Relaxed point defects in Ca3In2O6 (Pmc21)

Each is one defect in a periodic cell, named by the atoms that it adds and removes. Nearby atoms may have rearranged, and its site needn't be the most stable one. Unless it was free, the lattice is the bulk crystal's, which may come from another functional.

Mo in place of one In atom (Ca36In23MoO72, charge +3), loosely relaxed in r2SCAN:
132
Lattice="9.6607 0 0 0 10.9157 0 0 0 16.5935" pbc="T T T"
Ca 0.001 1.133 0.009
Ca 3.226 1.139 0.039
Ca 6.438 1.139 0.04
Ca 1.618 6.716 0.002
Ca 4.831 6.702 0.009
Ca 8.044 6.716 0.002
O 4.831 2.686 0.863
O 1.412 2.838 0.93
O 8.25 2.839 0.93
O 0.001 8.081 1.027
O 3.203 8.084 1.03
O 6.458 8.084 1.031
Mo 0 4.179 1.494
In 3.287 4.156 1.482
In 6.374 4.157 1.483
In 1.607 9.537 1.571
In 4.831 9.533 1.567
In 8.054 9.537 1.571
O 8.29 5.4 1.949
O 1.373 5.399 1.95
O 4.83 5.595 2.021
O 0.001 0.056 2.332
O 3.209 0.06 2.326
O 6.453 0.06 2.326
Ca 1.604 1.675 3.159
Ca 4.831 1.682 3.155
Ca 8.059 1.675 3.159
O 0 3.407 3.249
Ca -0.001 6.948 3.293
Ca 3.256 6.925 3.272
Ca 6.402 6.926 3.274
O 3.193 3.273 3.391
O 6.471 3.273 3.392
O 4.829 8.683 3.548
O 1.615 8.679 3.553
O 8.045 8.679 3.554
In 0 9.889 4.564
In 3.218 9.891 4.562
In 6.442 9.892 4.562
O 1.621 5.832 4.754
O 4.831 5.833 4.823
O 8.041 5.832 4.753
O 1.604 0.392 5.017
O 4.83 0.382 5.017
O 8.057 0.392 5.017
In 3.227 4.41 5.211
In 6.436 4.41 5.211
In 0.001 4.51 5.35
O 1.599 3.24 6.122
O 4.832 3.229 6.143
O 8.066 3.24 6.122
O 0 8.72 6.266
O 3.225 8.739 6.274
O 6.437 8.738 6.273
Ca 3.224 1.445 6.588
Ca 6.439 1.445 6.588
Ca 0.001 1.451 6.603
Ca 1.625 7.213 6.681
Ca 4.831 7.207 6.707
Ca 8.036 7.212 6.681
O 0 5.7 7.543
O 3.217 5.756 7.654
O 6.446 5.756 7.654
O 1.614 0.432 7.962
O 4.832 0.433 7.962
O 8.051 0.432 7.962
Ca 1.621 4.19 8.29
Ca 4.831 4.202 8.286
Ca 8.04 4.19 8.29
Ca 0.002 9.722 8.295
Ca 3.223 9.725 8.307
Ca 6.441 9.725 8.307
O 1.605 8.148 9.082
O 8.058 8.148 9.082
O 4.832 8.161 9.106
O 0.001 2.766 9.257
O 3.222 2.77 9.269
O 6.44 2.77 9.268
In 0 6.734 9.714
In 3.221 6.731 9.727
In 6.44 6.731 9.728
In 1.612 1.372 9.854
In 4.831 1.37 9.855
In 8.05 1.371 9.854
O 1.596 5.349 10.254
O 4.83 5.344 10.271
O 8.064 5.349 10.255
O 0 10.903 10.632
O 3.222 10.898 10.631
O 6.44 10.897 10.631
Ca 1.616 9.268 11.384
Ca 4.831 9.251 11.396
Ca 8.046 9.268 11.384
Ca 0 4.039 11.47
Ca 3.222 4.043 11.469
Ca 6.439 4.043 11.469
O 0 7.725 11.659
O 3.213 7.699 11.688
O 6.449 7.699 11.688
O 1.612 2.271 11.858
O 4.83 2.27 11.861
O 8.047 2.271 11.858
In 0 1.053 12.825
In 3.221 1.057 12.833
In 6.439 1.057 12.833
O 1.6 5.128 13.158
O 4.832 5.116 13.168
O 8.065 5.127 13.159
O 1.61 10.545 13.311
O 8.05 10.546 13.311
O 4.83 10.55 13.314
In 0.002 6.588 13.368
In 3.225 6.562 13.419
In 6.441 6.562 13.419
O 1.6 7.651 14.5
O 4.833 7.666 14.489
O 8.066 7.651 14.501
O 0 2.163 14.606
O 3.215 2.151 14.628
O 6.447 2.151 14.629
Ca 0.001 9.474 14.812
Ca 3.221 9.475 14.81
Ca 6.443 9.476 14.81
Ca 1.62 3.676 14.935
Ca 8.042 3.677 14.936
Ca 4.831 3.682 14.98
O 3.183 5.048 16.139
O 6.48 5.048 16.141
O 0.002 4.926 16.282
O 1.614 10.452 16.269
O 4.832 10.451 16.272
O 8.05 10.452 16.269

Mo in place of one In atom (Ca36In23MoO72, charge +1, atomic moments summing to 1.8 μB), loosely relaxed in r2SCAN:
132
Lattice="9.6607 0 0 0 10.9157 0 0 0 16.5935" pbc="T T T"
Ca 0.002 1.199 0.041
Ca 3.222 1.176 0.035
Ca 6.441 1.175 0.038
Ca 1.608 6.691 0.004
Ca 8.054 6.69 0.005
O 4.832 2.716 0.845
O 1.567 2.784 0.885
O 8.099 2.786 0.886
O 0 8.117 0.99
O 3.21 8.111 0.999
O 6.452 8.11 1.001
Mo 0.001 4.167 1.469
In 3.244 4.164 1.462
In 6.419 4.166 1.463
In 1.608 9.538 1.56
In 4.831 9.533 1.56
In 8.053 9.538 1.56
O 1.519 5.464 1.957
O 8.141 5.468 1.958
O 4.831 5.578 1.999
O 0.001 0.037 2.332
O 3.215 0.032 2.33
O 6.447 0.033 2.33
Ca 1.605 1.689 3.125
Ca 4.832 1.672 3.133
Ca 8.057 1.689 3.126
Ca -0.001 6.854 3.204
Ca 3.23 6.875 3.227
Ca 6.431 6.877 3.228
O 0 3.336 3.327
O 3.221 3.235 3.422
O 6.443 3.234 3.423
O 1.61 8.651 3.545
O 4.83 8.653 3.543
O 8.05 8.651 3.544
In -0.001 9.863 4.538
In 3.217 9.869 4.538
In 6.443 9.869 4.538
O 1.622 5.815 4.802
O 4.831 5.81 4.835
O 8.04 5.815 4.804
O 1.604 0.376 5.003
O 4.831 0.366 5.011
O 8.057 0.377 5.004
In 0.001 4.417 5.214
In 3.225 4.379 5.191
In 6.438 4.38 5.191
O 1.599 3.227 6.151
O 4.832 3.226 6.176
O 8.065 3.227 6.152
O 0.001 8.739 6.283
O 3.223 8.744 6.281
O 6.438 8.744 6.281
Ca 0.001 1.434 6.578
Ca 3.222 1.435 6.558
Ca 6.441 1.435 6.559
Ca 1.617 7.207 6.681
Ca 4.831 7.204 6.695
Ca 8.044 7.207 6.681
O 0.001 5.766 7.654
O 3.22 5.786 7.698
O 6.443 5.786 7.699
O 1.616 0.433 7.96
O 4.832 0.436 7.959
O 8.049 0.433 7.96
Ca 1.614 4.206 8.287
Ca 4.831 4.212 8.294
Ca 8.048 4.206 8.288
Ca 0.001 9.723 8.31
Ca 3.225 9.724 8.313
Ca 6.439 9.724 8.313
O 1.611 8.173 9.112
O 4.832 8.178 9.136
O 8.052 8.173 9.113
O 0 2.772 9.264
O 3.221 2.776 9.275
O 6.441 2.777 9.275
In 0 6.734 9.721
In 3.218 6.737 9.748
In 6.443 6.737 9.749
In 1.611 1.377 9.85
In 4.832 1.374 9.852
In 8.05 1.377 9.851
O 1.602 5.344 10.275
O 4.83 5.345 10.281
O 8.059 5.344 10.276
O 0 10.9 10.63
O 3.223 10.895 10.631
O 6.439 10.895 10.631
Ca 4.831 9.235 11.418
Ca 1.618 9.259 11.396
Ca 8.044 9.259 11.396
Ca 0.001 4.047 11.495
Ca 3.221 4.053 11.488
Ca 6.439 4.053 11.488
O 0 7.715 11.67
O 3.212 7.685 11.72
O 6.451 7.685 11.72
O 1.611 2.267 11.849
O 4.83 2.268 11.852
O 8.049 2.267 11.85
In 0 1.056 12.835
In 3.22 1.059 12.836
In 6.439 1.06 12.836
O 4.831 5.114 13.146
O 1.594 5.122 13.157
O 8.07 5.123 13.158
O 1.611 10.548 13.31
O 8.049 10.548 13.31
O 4.831 10.553 13.314
In 0.003 6.585 13.403
In 3.221 6.543 13.477
In 6.442 6.543 13.477
O 1.599 7.676 14.493
O 4.832 7.691 14.486
O 8.068 7.675 14.493
O 0 2.166 14.6
O 3.217 2.165 14.607
O 6.446 2.164 14.609
Ca 3.217 9.484 14.842
Ca 6.446 9.483 14.842
Ca 0.001 9.488 14.856
Ca 1.613 3.698 14.984
Ca 4.831 3.706 14.982
Ca 8.049 3.699 14.985
O 3.212 5.108 16.036
O 6.45 5.108 16.036
O 0.002 4.992 16.201
O 1.61 10.482 16.27
O 4.832 10.472 16.269
O 8.054 10.482 16.27
Ca 4.831 6.698 16.59

Mo in place of one In atom (Ca36In23MoO72, charge +2, atomic moments summing to 0.9 μB), loosely relaxed in r2SCAN:
132
Lattice="9.6607 0 0 0 10.9157 0 0 0 16.5935" pbc="T T T"
Ca 0.001 1.17 0.026
Ca 3.226 1.163 0.04
Ca 6.438 1.163 0.042
Ca 1.619 6.706 0.003
Ca 8.043 6.705 0.003
O 4.831 2.711 0.859
O 1.511 2.802 0.913
O 8.151 2.802 0.913
O 0.001 8.105 0.997
O 3.206 8.097 1.009
O 6.455 8.097 1.01
Mo 0.001 4.167 1.49
In 3.248 4.166 1.475
In 6.414 4.166 1.475
In 1.608 9.54 1.564
In 4.831 9.532 1.562
In 8.053 9.539 1.564
O 1.457 5.454 1.957
O 8.206 5.455 1.956
O 4.83 5.583 2.005
O 0.001 0.049 2.333
O 3.212 0.045 2.329
O 6.451 0.045 2.329
Ca 1.613 1.677 3.147
Ca 4.832 1.68 3.145
Ca 8.049 1.677 3.147
O 0 3.396 3.249
Ca 0 6.892 3.242
Ca 3.242 6.892 3.248
Ca 6.418 6.893 3.249
O 3.208 3.247 3.418
O 6.457 3.247 3.419
O 1.614 8.661 3.547
O 4.83 8.662 3.542
O 8.046 8.661 3.547
In 0 9.87 4.547
In 3.221 9.878 4.544
In 6.44 9.878 4.543
O 1.621 5.819 4.786
O 4.832 5.815 4.833
O 8.042 5.82 4.786
O 1.603 0.379 5.01
O 4.831 0.372 5.014
O 8.058 0.379 5.011
In 3.227 4.387 5.201
In 6.438 4.388 5.201
In 0.001 4.488 5.335
O 1.593 3.23 6.138
O 8.071 3.23 6.139
O 4.833 3.226 6.169
O 0.001 8.732 6.277
O 3.226 8.745 6.277
O 6.436 8.745 6.277
Ca 0.001 1.436 6.586
Ca 3.224 1.438 6.564
Ca 6.439 1.438 6.565
Ca 1.623 7.216 6.681
Ca 4.831 7.206 6.699
Ca 8.038 7.216 6.681
O 0 5.713 7.566
O 3.217 5.771 7.677
O 6.446 5.771 7.678
O 1.616 0.434 7.961
O 4.832 0.436 7.958
O 8.049 0.434 7.962
Ca 1.621 4.194 8.292
Ca 4.831 4.207 8.292
Ca 8.041 4.194 8.293
Ca 0.001 9.723 8.302
Ca 3.225 9.725 8.31
Ca 6.438 9.725 8.309
O 1.606 8.156 9.091
O 4.832 8.17 9.12
O 8.056 8.156 9.091
O 0.001 2.769 9.263
O 3.222 2.774 9.276
O 6.44 2.774 9.275
In 0 6.736 9.71
In 3.22 6.735 9.737
In 6.441 6.735 9.737
In 1.612 1.375 9.853
In 4.831 1.372 9.853
In 8.05 1.375 9.854
O 4.83 5.346 10.276
O 1.594 5.35 10.26
O 8.066 5.35 10.261
O 0 10.902 10.629
O 3.222 10.895 10.63
O 6.439 10.895 10.63
Ca 4.831 9.242 11.407
Ca 1.616 9.269 11.388
Ca 8.045 9.269 11.389
Ca 0 4.039 11.481
Ca 3.222 4.048 11.477
Ca 6.439 4.049 11.477
O 0 7.721 11.658
O 3.209 7.69 11.706
O 6.453 7.69 11.707
O 1.612 2.268 11.855
O 4.83 2.269 11.854
O 8.047 2.269 11.855
In -0.001 1.055 12.833
In 3.221 1.059 12.835
In 6.438 1.059 12.836
O 1.591 5.123 13.155
O 4.832 5.113 13.15
O 8.072 5.123 13.156
O 1.61 10.547 13.31
O 8.05 10.548 13.31
O 4.83 10.553 13.311
In 0.002 6.589 13.382
In 3.222 6.546 13.454
In 6.442 6.546 13.454
O 1.597 7.664 14.495
O 4.833 7.683 14.48
O 8.069 7.664 14.496
O 0 2.172 14.603
O 3.217 2.16 14.617
O 6.444 2.159 14.618
Ca 0.001 9.483 14.847
Ca 3.22 9.485 14.831
Ca 6.443 9.485 14.831
Ca 1.626 3.686 14.956
Ca 4.831 3.702 14.982
Ca 8.036 3.686 14.958
O 3.198 5.084 16.074
O 6.464 5.084 16.075
O 0.002 4.918 16.291
O 1.614 10.473 16.27
O 4.832 10.465 16.272
O 8.05 10.472 16.271
Ca 4.831 6.695 16.587

Mo in place of one In atom (Ca36In23MoO72, charge -1, atomic moments summing to 2.1 μB), loosely relaxed in r2SCAN:
132
Lattice="9.6607 0 0 0 10.9157 0 0 0 16.5935" pbc="T T T"
Ca 0.001 1.207 0.043
Ca 3.224 1.183 0.03
Ca 6.439 1.182 0.032
Ca 1.597 6.671 0.001
Ca 8.066 6.671 0.002
O 4.832 2.716 0.847
O 1.608 2.736 0.851
O 8.056 2.736 0.851
O 0.001 8.128 0.981
O 3.215 8.121 0.984
O 6.448 8.12 0.987
Mo 0.002 4.149 1.439
In 3.22 4.168 1.466
In 6.442 4.168 1.465
In 1.609 9.533 1.552
In 4.831 9.53 1.553
In 8.053 9.533 1.553
O 1.565 5.513 1.973
O 8.099 5.511 1.971
O 4.831 5.578 1.994
O 0 0.024 2.323
O 3.219 0.024 2.323
O 6.441 0.023 2.323
Ca 1.599 1.701 3.105
Ca 4.832 1.666 3.121
Ca 8.064 1.701 3.106
Ca 0.003 6.815 3.179
Ca 3.221 6.857 3.21
Ca 6.443 6.857 3.21
O 3.231 3.221 3.431
O 6.433 3.221 3.43
O 0 3.258 3.398
O 1.61 8.644 3.542
O 4.831 8.646 3.544
O 8.051 8.644 3.542
In 0 9.856 4.528
In 3.216 9.86 4.531
In 6.445 9.86 4.531
O 1.62 5.818 4.83
O 4.83 5.814 4.839
O 8.042 5.819 4.828
O 1.606 0.37 4.995
O 4.83 0.36 5.007
O 8.052 0.37 4.995
In 0.001 4.38 5.173
In 3.223 4.376 5.19
In 6.44 4.377 5.189
O 1.609 3.22 6.184
O 4.833 3.217 6.194
O 8.058 3.22 6.183
O 0 8.75 6.291
O 3.221 8.748 6.289
O 6.441 8.748 6.289
Ca 3.22 1.436 6.543
Ca 6.444 1.436 6.543
Ca 0.002 1.438 6.554
Ca 1.611 7.207 6.682
Ca 4.831 7.205 6.687
Ca 8.05 7.207 6.681
O 0.001 5.805 7.713
O 3.22 5.804 7.718
O 6.442 5.803 7.717
O 1.613 0.435 7.954
O 4.832 0.437 7.955
O 8.052 0.435 7.955
Ca 1.61 4.219 8.29
Ca 4.831 4.218 8.294
Ca 8.051 4.219 8.29
Ca 0.001 9.726 8.318
Ca 3.222 9.729 8.318
Ca 6.441 9.729 8.318
O 1.612 8.192 9.131
O 4.831 8.193 9.137
O 8.049 8.193 9.132
O 0 2.776 9.259
O 3.22 2.779 9.271
O 6.442 2.78 9.272
In -0.001 6.742 9.748
In 1.61 1.381 9.846
In 4.831 1.379 9.848
In 8.051 1.381 9.847
In 3.22 6.742 9.759
In 6.442 6.742 9.759
O 1.607 5.339 10.287
O 4.83 5.34 10.286
O 8.052 5.339 10.287
O 0 10.893 10.622
O 3.221 10.89 10.622
O 6.44 10.89 10.622
Ca 1.613 9.249 11.407
Ca 4.831 9.238 11.418
Ca 8.048 9.249 11.407
Ca -0.001 4.055 11.512
Ca 3.219 4.058 11.506
Ca 6.44 4.058 11.505
O 0 7.704 11.701
O 3.217 7.691 11.724
O 6.445 7.69 11.724
O 1.61 2.263 11.842
O 4.829 2.265 11.845
O 8.049 2.264 11.842
In 0 1.059 12.839
In 3.22 1.061 12.841
In 6.44 1.062 12.84
O 1.604 5.108 13.146
O 4.832 5.108 13.137
O 8.063 5.107 13.148
O 1.612 10.549 13.306
O 8.049 10.55 13.306
O 4.831 10.553 13.307
In 3.219 6.543 13.489
In 6.446 6.542 13.49
In 0.002 6.561 13.455
O 1.603 7.696 14.495
O 4.832 7.703 14.49
O 8.06 7.696 14.496
O 0.001 2.166 14.596
O 3.218 2.172 14.6
O 6.444 2.171 14.601
Ca 6.446 9.479 14.848
Ca 0.001 9.485 14.862
Ca 3.217 9.477 14.85
Ca 1.602 3.715 15.01
Ca 4.831 3.712 14.982
Ca 8.06 3.714 15.012
O 3.227 5.109 16.026
O 6.435 5.11 16.024
O 0.003 5.077 16.065
O 1.612 10.484 16.261
O 4.831 10.473 16.26
O 8.051 10.484 16.261
Ca 4.831 6.697 16.587

Mo in place of one In atom (Ca36In23MoO72, atomic moments summing to 2.7 μB), loosely relaxed in r2SCAN:
132
Lattice="9.6607 0 0 0 10.9157 0 0 0 16.5935" pbc="T T T"
Ca 0.001 1.199 0.035
Ca 3.216 1.187 0.028
Ca 6.446 1.186 0.029
Ca 1.604 6.683 0.002
Ca 8.059 6.684 0.002
O 4.831 2.722 0.842
O 1.603 2.749 0.854
O 8.059 2.75 0.852
O 0.001 8.131 0.974
O 3.217 8.125 0.984
O 6.445 8.125 0.985
Mo 0.001 4.166 1.44
In 3.23 4.172 1.462
In 6.432 4.172 1.462
In 1.61 9.535 1.551
In 4.83 9.531 1.553
In 8.052 9.535 1.551
O 1.571 5.52 1.974
O 8.091 5.52 1.973
O 4.831 5.577 1.994
O 0.001 0.023 2.328
O 3.221 0.019 2.331
O 6.44 0.019 2.329
Ca 1.605 1.693 3.108
Ca 4.831 1.672 3.119
Ca 8.059 1.693 3.108
Ca 0 6.834 3.185
Ca 3.217 6.862 3.205
Ca 6.444 6.862 3.207
O 3.224 3.229 3.43
O 6.439 3.228 3.429
O 0.001 3.258 3.396
O 1.611 8.649 3.542
O 4.831 8.646 3.544
O 8.048 8.649 3.542
In -0.001 9.856 4.53
In 3.22 9.862 4.532
In 6.441 9.861 4.534
O 1.616 5.8 4.828
O 4.831 5.803 4.84
O 8.048 5.8 4.828
O 1.609 0.368 4.999
O 4.831 0.365 5.007
O 8.051 0.369 4.998
In 0.002 4.374 5.179
In 3.224 4.374 5.19
In 6.439 4.375 5.189
O 1.61 3.224 6.181
O 4.833 3.224 6.189
O 8.055 3.225 6.18
O 0.001 8.749 6.291
O 3.221 8.746 6.288
O 6.441 8.746 6.289
Ca 3.221 1.431 6.547
Ca 6.443 1.431 6.548
Ca 0.001 1.43 6.551
Ca 1.61 7.204 6.681
Ca 4.831 7.205 6.688
Ca 8.052 7.204 6.68
O 0.001 5.802 7.714
O 3.221 5.801 7.717
O 6.443 5.801 7.716
O 1.613 0.436 7.96
O 4.833 0.438 7.961
O 8.052 0.436 7.96
Ca 1.611 4.219 8.295
Ca 4.831 4.22 8.298
Ca 8.052 4.219 8.294
Ca 0.002 9.727 8.318
Ca 3.223 9.728 8.317
Ca 6.441 9.727 8.317
O 1.613 8.185 9.133
O 4.832 8.185 9.142
O 8.05 8.185 9.133
O 0.001 2.777 9.27
O 3.221 2.781 9.277
O 6.441 2.78 9.278
In 0.001 6.738 9.748
In 8.05 1.379 9.849
In 3.22 6.738 9.757
In 6.441 6.738 9.757
In 1.612 1.379 9.85
In 4.831 1.378 9.852
O 1.609 5.343 10.289
O 4.83 5.344 10.29
O 8.052 5.344 10.289
O 0 10.895 10.628
O 3.221 10.892 10.628
O 6.44 10.893 10.627
Ca 1.614 9.246 11.41
Ca 4.831 9.237 11.42
Ca 8.047 9.246 11.41
Ca 0 4.052 11.507
Ca 3.219 4.056 11.504
Ca 6.442 4.056 11.503
O 0 7.697 11.705
O 3.218 7.686 11.724
O 6.444 7.686 11.725
O 1.609 2.264 11.844
O 4.83 2.267 11.847
O 8.05 2.264 11.844
In 0 1.056 12.837
In 3.22 1.059 12.834
In 6.439 1.059 12.835
O 1.603 5.114 13.15
O 4.831 5.113 13.143
O 8.059 5.115 13.15
O 1.612 10.55 13.307
O 4.829 10.553 13.309
O 8.049 10.55 13.306
In 3.22 6.539 13.485
In 6.442 6.539 13.485
In 0.001 6.557 13.456
O 1.607 7.684 14.486
O 4.832 7.689 14.483
O 8.057 7.684 14.486
O 0 2.169 14.594
O 3.219 2.17 14.593
O 6.442 2.169 14.594
Ca 3.218 9.475 14.849
Ca 6.444 9.476 14.847
Ca 0.001 9.48 14.861
Ca 1.608 3.708 15.002
Ca 4.831 3.71 14.986
Ca 8.054 3.708 15.002
O 3.22 5.114 16.017
O 6.442 5.116 16.016
O 0.001 5.086 16.057
O 1.612 10.481 16.259
O 4.832 10.476 16.259
O 8.051 10.481 16.259
Ca 4.831 6.696 16.591

Ag in place of one In atom (AgCa36In23O72, charge -2), loosely relaxed in r2SCAN:
132
Lattice="9.6607 0 0 0 10.9157 0 0 0 16.5935" pbc="T T T"
Ca 0.001 1.198 0.025
Ca 3.226 1.19 0.008
Ca 6.435 1.191 0.007
Ca 1.604 6.703 0.012
Ca 8.057 6.703 0.011
O 1.638 2.745 0.745
O 8.023 2.746 0.744
O 4.831 2.742 0.796
O 0 8.187 0.854
O 3.223 8.156 0.923
O 6.438 8.157 0.922
In 0.001 4.166 1.436
In 3.213 4.177 1.442
In 6.447 4.177 1.442
In 1.604 9.53 1.535
In 4.831 9.536 1.539
In 8.057 9.53 1.535
O 1.606 5.567 1.971
O 4.831 5.56 1.952
O 8.055 5.568 1.971
O 0.001 0.01 2.294
O 3.228 0.016 2.297
O 6.434 0.016 2.296
Ca 1.615 1.662 3.103
Ca 4.832 1.661 3.107
Ca 8.046 1.66 3.104
O 0 3.103 3.228
Ca 3.228 6.84 3.222
Ca 6.432 6.84 3.222
O 3.231 3.208 3.374
O 6.433 3.208 3.373
Ca 0.001 6.69 3.415
O 4.83 8.648 3.535
O 1.603 8.653 3.515
O 8.056 8.652 3.514
In -0.001 9.848 4.522
In 3.211 9.836 4.533
In 6.45 9.836 4.532
O 4.832 5.768 4.829
O 7.824 5.949 4.825
O 1.842 5.95 4.826
O 1.607 0.344 4.991
O 4.831 0.331 4.982
O 8.053 0.344 4.992
Ag 0.002 4.34 5.142
In 3.191 4.342 5.159
In 6.473 4.341 5.16
O 4.831 3.203 6.171
O 1.815 3.136 6.299
O 7.847 3.136 6.3
O -0.001 8.704 6.258
O 3.226 8.756 6.311
O 6.437 8.756 6.311
Ca 3.237 1.403 6.549
Ca 6.422 1.404 6.549
Ca 0 1.584 6.511
Ca 4.831 7.174 6.647
Ca 1.618 7.173 6.686
Ca 8.043 7.171 6.686
O 0.001 5.899 7.845
O 3.235 5.851 7.788
O 6.426 5.851 7.788
O 1.605 0.429 7.966
O 4.832 0.425 7.999
O 8.058 0.429 7.965
Ca 4.831 4.221 8.27
Ca 1.604 4.253 8.261
Ca 8.056 4.254 8.261
Ca 0.001 9.731 8.269
Ca 3.219 9.723 8.335
Ca 6.444 9.722 8.336
O 1.616 8.233 9.201
O 4.831 8.219 9.197
O 8.047 8.234 9.201
O 3.225 2.8 9.326
O 6.436 2.801 9.326
O 9.66 2.796 9.262
In 1.608 1.394 9.834
In 8.051 1.394 9.834
In 3.222 6.748 9.785
In 6.44 6.748 9.784
In 0 6.764 9.805
In 4.832 1.392 9.863
O 1.616 5.345 10.318
O 4.83 5.341 10.304
O 8.043 5.346 10.318
O 9.659 0 10.648
O 3.218 10.906 10.653
O 6.442 10.905 10.653
Ca 1.607 9.244 11.417
Ca 4.83 9.235 11.426
Ca 8.053 9.243 11.417
Ca 3.218 4.052 11.49
Ca 6.442 4.05 11.49
Ca 9.66 4.058 11.49
O 1.603 2.263 11.842
O 8.056 2.262 11.843
O 0 7.695 11.77
O 3.218 7.692 11.758
O 6.442 7.691 11.758
O 4.829 2.263 11.862
In 0 1.047 12.825
In 3.216 1.05 12.824
In 6.442 1.049 12.823
O 1.608 5.109 13.146
O 4.831 5.111 13.142
O 8.053 5.108 13.146
O 1.611 10.544 13.312
O 4.829 10.546 13.311
O 8.049 10.545 13.312
In 0 6.525 13.522
In 3.22 6.526 13.509
In 6.444 6.526 13.51
O 1.616 7.689 14.493
O 4.832 7.694 14.484
O 8.048 7.69 14.494
O 0 2.167 14.576
O 3.224 2.173 14.571
O 6.436 2.173 14.57
Ca 0.001 9.465 14.882
Ca 3.219 9.471 14.856
Ca 6.443 9.472 14.856
Ca 1.611 3.702 14.987
Ca 4.83 3.709 14.981
Ca 8.049 3.702 14.987
O 0 5.134 15.972
O 3.221 5.14 15.972
O 6.439 5.14 15.971
O 1.617 10.499 16.242
O 4.831 10.484 16.238
O 8.045 10.5 16.242
Ca 4.831 6.705 16.587

Ag in place of one In atom (AgCa36In23O72), loosely relaxed in r2SCAN:
132
Lattice="9.6607 0 0 0 10.9157 0 0 0 16.5935" pbc="T T T"
Ca 0.003 1.179 0.014
Ca 3.223 1.168 0.041
Ca 6.444 1.168 0.042
O 4.833 2.702 0.863
O 1.531 2.764 0.889
O 8.134 2.765 0.89
O 0.003 8.115 0.972
O 3.217 8.09 1.016
O 6.45 8.091 1.013
Ag 0 4.084 1.454
In 3.231 4.165 1.474
In 6.433 4.164 1.474
In 1.61 9.517 1.561
In 4.833 9.514 1.564
In 8.056 9.518 1.561
O 1.467 5.436 1.918
O 8.193 5.443 1.917
O 4.831 5.577 2.01
O 3.228 0.002 2.334
O 6.439 0.004 2.331
O 0.004 10.91 2.342
Ca 4.833 1.66 3.135
Ca 1.596 1.683 3.161
Ca 8.074 1.687 3.161
Ca 0.006 6.797 3.204
Ca 3.246 6.877 3.249
Ca 6.428 6.873 3.246
O 3.23 3.236 3.415
O 6.437 3.236 3.416
O 1.616 8.621 3.546
O 8.049 8.62 3.546
O 4.834 8.63 3.562
O 0.007 2.993 3.859
In 0.002 9.833 4.526
In 3.221 9.858 4.543
In 6.446 9.855 4.544
O 1.641 5.811 4.806
O 4.837 5.804 4.845
O 8.035 5.811 4.806
O 1.623 0.333 5.019
O 8.043 0.334 5.017
O 4.834 0.354 5.015
In 3.227 4.365 5.198
In 6.447 4.365 5.2
In 0.007 4.425 5.336
O 4.836 3.22 6.183
O 1.687 3.241 6.262
O 7.987 3.239 6.261
O 0.006 8.726 6.284
O 3.225 8.737 6.292
O 6.447 8.738 6.295
Ca 0.005 1.478 6.439
Ca 3.224 1.438 6.575
Ca 6.448 1.438 6.577
Ca 1.62 7.198 6.686
Ca 4.836 7.205 6.702
Ca 8.053 7.199 6.686
O 0.006 5.727 7.602
O 3.23 5.806 7.721
O 6.444 5.804 7.719
O 4.838 0.435 7.978
O 1.612 0.455 7.958
O 8.064 0.455 7.958
Ca 1.625 4.211 8.327
Ca 4.836 4.214 8.295
Ca 8.048 4.21 8.326
Ca 3.217 9.734 8.318
Ca 6.458 9.734 8.321
Ca 0.007 9.756 8.292
O 1.596 8.185 9.129
O 4.837 8.198 9.114
O 8.078 8.184 9.13
O 0.006 2.803 9.334
O 3.233 2.784 9.304
O 6.439 2.783 9.303
In 3.229 6.752 9.741
In 6.443 6.751 9.741
In 0.006 6.762 9.787
In 1.61 1.382 9.856
In 4.836 1.383 9.868
In 8.061 1.382 9.856
O 1.606 5.376 10.269
O 4.836 5.357 10.282
O 8.066 5.376 10.268
O 0.005 10.893 10.634
O 3.218 10.901 10.635
O 6.453 10.9 10.634
Ca 1.601 9.238 11.431
Ca 8.072 9.237 11.434
Ca 4.836 9.279 11.394
Ca 0.004 4.074 11.495
Ca 3.223 4.065 11.497
Ca 6.445 4.065 11.495
O 3.24 7.72 11.684
O 6.432 7.719 11.684
O 0.007 7.661 11.792
O 1.615 2.27 11.858
O 4.835 2.274 11.871
O 8.053 2.27 11.858
In 0.004 1.077 12.842
In 3.22 1.074 12.846
In 6.448 1.074 12.846
O 1.686 5.107 13.075
O 4.833 5.13 13.146
O 7.983 5.108 13.072
O 1.61 10.569 13.314
O 4.835 10.566 13.31
O 8.059 10.569 13.314
In 3.23 6.576 13.431
In 6.438 6.574 13.432
In 0.005 6.474 13.583
O 1.673 7.735 14.467
O 4.834 7.699 14.481
O 7.997 7.735 14.462
O 0.003 2.197 14.604
O 3.214 2.169 14.624
O 6.455 2.168 14.625
Ca 0.003 9.465 14.831
Ca 3.225 9.492 14.834
Ca 6.443 9.491 14.835
Ca 1.61 3.754 14.95
Ca 8.058 3.755 14.945
Ca 4.834 3.711 14.977
O 0.002 5.393 15.519
O 3.222 5.073 16.078
O 6.446 5.074 16.077
O 1.616 10.476 16.27
O 4.833 10.478 16.277
O 8.052 10.476 16.27
Ca 1.597 6.684 16.549
Ca 8.069 6.687 16.546
Ca 4.833 6.688 16.583
